Relaxed surfaces of LaHf2N3 (P-3m1)

Miller indices refer to the conventional cell with roughly a = 3.3 Å, c = 8.5 Å. A slab's termination, or an adsorbate's site, needn't be the most stable one. Unless it was free, the lattice is the bulk crystal's, which may come from another functional.

A (01-12) slab (10 Hf, 5 La and 15 N atoms), relaxed in PBEsol:
30
Lattice="3.2617 0 0 0 10.2193 0 0 0 25.4937" pbc="T T F"
N 1.631 2.072 7.862
La 0 10.162 7.975
Hf 0 3.446 8.115
N 1.631 5.126 8.117
N 1.631 8.128 8.19
Hf 0 6.689 8.289
N 0 3.55 10.189
La 1.631 1.51 10.395
Hf 1.631 5.011 10.409
N 0 6.654 10.394
Hf 1.631 8.337 10.437
N 0 9.754 10.549
N 1.631 5.163 12.555
La 0 3.123 12.747
Hf 0 6.618 12.713
N 1.631 8.233 12.747
Hf 0 9.848 12.78
N 1.631 1.083 12.939
N 0 6.712 14.945
Hf 1.631 1.235 15.085
La 1.631 4.736 15.098
Hf 1.631 8.129 15.057
N 0 9.812 15.1
N 0 2.696 15.305
Hf 0 9.777 17.205
N 1.631 8.338 17.303
N 1.631 1.12 17.377
Hf 0 2.8 17.379
La 0 6.304 17.518
N 1.631 4.174 17.632

A (01-12) slab with La2 beyond the crystal's formula (20 Hf, 12 La and 30 N atoms), relaxed in PBEsol:
62
Lattice="3.2617 0 0 0 20.4385 0 0 0 27.8475" pbc="T T F"
La 0 9.723 7.795
La 0 0.102 7.861
N 1.631 1.944 7.881
N 1.631 4.982 8.104
N 1.631 7.976 8.113
Hf 0 3.387 8.159
Hf 0 6.514 8.271
N 0 3.482 10.215
La 1.631 11.888 10.216
N 0 13.932 10.245
La 1.631 1.413 10.441
Hf 1.631 4.935 10.425
N 0 6.586 10.361
Hf 1.631 8.298 10.351
N 0 9.754 10.372
Hf 1.631 15.309 10.51
N 0 16.936 10.571
Hf 1.631 18.472 10.626
N 0 19.915 10.681
N 1.631 5.128 12.571
Hf 0 6.6 12.626
N 1.631 8.246 12.641
Hf 0 9.878 12.587
N 1.631 15.373 12.577
La 0 13.331 12.722
La 0 3.071 12.766
N 1.631 11.309 12.792
N 1.631 18.437 12.833
Hf 0 16.828 12.862
Hf 0 20.061 12.898
N 1.631 1.054 13.042
N 0 6.754 14.806
Hf 1.631 8.185 14.95
N 0 9.81 15.014
Hf 1.631 11.419 14.985
La 1.631 4.737 15.082
La 1.631 14.916 15.125
N 0 16.937 15.056
Hf 1.631 1.208 15.222
N 0 20.001 15.207
N 0 2.681 15.276
N 0 12.873 15.271
Hf 1.631 18.369 15.26
N 1.631 8.331 17.166
Hf 0 9.775 17.222
N 1.631 11.311 17.276
Hf 0 12.938 17.338
Hf 0 2.873 17.422
La 0 6.395 17.406
N 1.631 1.222 17.487
N 1.631 18.492 17.476
Hf 0 19.949 17.496
N 1.631 4.326 17.632
N 1.631 14.314 17.603
La 0 16.359 17.631
Hf 1.631 1.294 19.577
N 0 2.826 19.743
Hf 1.631 4.421 19.689
N 0 20.27 19.735
N 0 5.864 19.967
La 1.631 7.706 19.987
La 1.631 18.524 20.053

A (01-12) slab with La2N2 beyond the crystal's formula (16 Hf, 10 La and 26 N atoms), relaxed in PBEsol:
52
Lattice="3.2617 0 0 0 20.4385 0 0 0 25.4937" pbc="T T F"
La 0 20.302 7.524
La 0 9.73 7.719
N 1.631 1.949 7.894
N 1.631 7.965 8.01
Hf 0 3.355 8.116
N 1.631 4.961 8.071
Hf 0 6.509 8.19
N 1.631 19.107 8.452
N 0 3.446 10.177
Hf 1.631 8.317 10.246
La 1.631 11.946 10.192
N 0 6.598 10.275
N 0 9.762 10.284
N 0 13.978 10.277
La 1.631 1.394 10.403
Hf 1.631 4.926 10.371
Hf 1.631 18.518 10.379
Hf 1.631 15.347 10.613
N 0 16.956 10.66
N 0 19.927 10.81
N 1.631 5.164 12.518
N 1.631 8.245 12.516
Hf 0 9.838 12.527
Hf 0 6.638 12.571
La 0 3.123 12.747
La 0 13.342 12.747
N 1.631 15.384 12.704
N 1.631 11.301 12.79
Hf 0 20.047 12.922
N 1.631 1.083 12.976
Hf 0 16.847 12.967
N 1.631 18.44 12.977
N 0 6.758 14.683
N 0 9.729 14.834
Hf 1.631 11.338 14.881
Hf 1.631 1.321 15.123
La 1.631 4.852 15.09
Hf 1.631 8.167 15.115
N 0 12.707 15.216
N 0 16.923 15.21
Hf 1.631 18.368 15.248
N 0 20.087 15.219
N 0 2.8 15.316
La 1.631 14.739 15.302
N 1.631 7.578 17.041
Hf 0 20.176 17.304
N 1.631 1.286 17.423
Hf 0 2.891 17.378
N 1.631 18.719 17.483
N 1.631 4.298 17.6
La 0 16.955 17.775
La 0 6.383 17.969

A (01-12) slab with La4 beyond the crystal's formula (16 Hf, 12 La and 24 N atoms), relaxed in PBEsol:
52
Lattice="3.2617 0 0 0 20.4385 0 0 0 29.7631" pbc="T T F"
La 0 19.502 7.722
La 1.631 1.146 9.806
La 1.631 11.887 9.96
N 0 13.712 9.976
N 0 16.742 10.213
N 0 19.784 10.23
Hf 1.631 15.156 10.262
Hf 1.631 18.264 10.286
La 0 3.274 12.341
N 1.631 15.263 12.334
N 1.631 5.305 12.394
Hf 0 20.055 12.389
N 1.631 1.091 12.465
La 0 13.189 12.543
Hf 0 16.748 12.506
N 1.631 18.389 12.457
Hf 0 6.662 12.738
N 1.631 8.27 12.799
Hf 0 9.801 12.831
N 1.631 11.245 12.81
Hf 1.631 1.222 14.652
N 0 16.921 14.661
Hf 1.631 18.373 14.727
N 0 6.71 14.85
N 0 20.03 14.759
N 0 2.659 14.914
La 1.631 4.685 14.882
La 1.631 14.904 14.882
N 0 9.779 15.004
Hf 1.631 11.435 15.036
Hf 1.631 8.147 15.111
N 0 12.887 15.102
Hf 0 20.007 16.932
N 1.631 1.1 16.964
Hf 0 2.708 17.025
N 1.631 18.563 16.954
La 0 16.619 17.22
N 1.631 8.279 17.298
N 1.631 11.419 17.306
Hf 0 13.06 17.257
N 1.631 4.065 17.37
La 0 6.096 17.422
Hf 0 9.753 17.374
N 1.631 14.545 17.429
N 0 10.024 19.533
Hf 1.631 11.544 19.477
Hf 1.631 14.652 19.501
N 0 13.066 19.55
N 0 16.096 19.787
La 1.631 17.922 19.803
La 1.631 8.224 19.957
La 0 10.306 22.041
